Relaxed crystal structures

ReCoNi2 (Cmcm), relaxed in r2SCAN:
{"group": "Cmcm", "cell": {"a": 5.002, "b": 8.878, "c": 4.123}, "sites": [["Re", "4c", 0, 0.3279, 0.25], ["Co", "4c", 0, 0.8312, 0.25], ["Ni", "8g", 0.2517, 0.0784, 0.25]]}

FeCo2Ni (F-43m), relaxed in r2SCAN:
{"group": "F-43m", "cell": {"a": 5.633}, "sites": [["Fe", "4a", 0, 0, 0], ["Co", "4b", 0.5, 0.5, 0.5], ["Co", "4c", 0.25, 0.25, 0.25], ["Ni", "4d", 0.75, 0.75, 0.75]]}

Co12Zn4N3 (Im-3m), relaxed in r2SCAN:
{"group": "Im-3m", "cell": {"a": 7.364}, "sites": [["N", "6b", 0, 0.5, 0.5], ["Zn", "8c", 0.25, 0.25, 0.25], ["Co", "12d", 0.25, 0, 0.5], ["Co", "12e", 0.2417, 0, 0]]}

Fe3Co4Zn (P4/mmm), relaxed in r2SCAN:
{"group": "P4/mmm", "cell": {"a": 4, "c": 5.668}, "sites": [["Zn", "1a", 0, 0, 0], ["Fe", "1c", 0.5, 0.5, 0], ["Fe", "1b", 0, 0, 0.5], ["Fe", "1d", 0.5, 0.5, 0.5], ["Co", "4i", 0, 0.5, 0.2577]]}

Co8Rh (I4/mmm), relaxed in r2SCAN:
{"group": "I4/mmm", "cell": {"a": 7.568, "c": 3.547}, "sites": [["Rh", "2a", 0, 0, 0], ["Co", "8h", 0.3298, 0.3298, 0], ["Co", "8i", 0.3368, 0, 0]]}
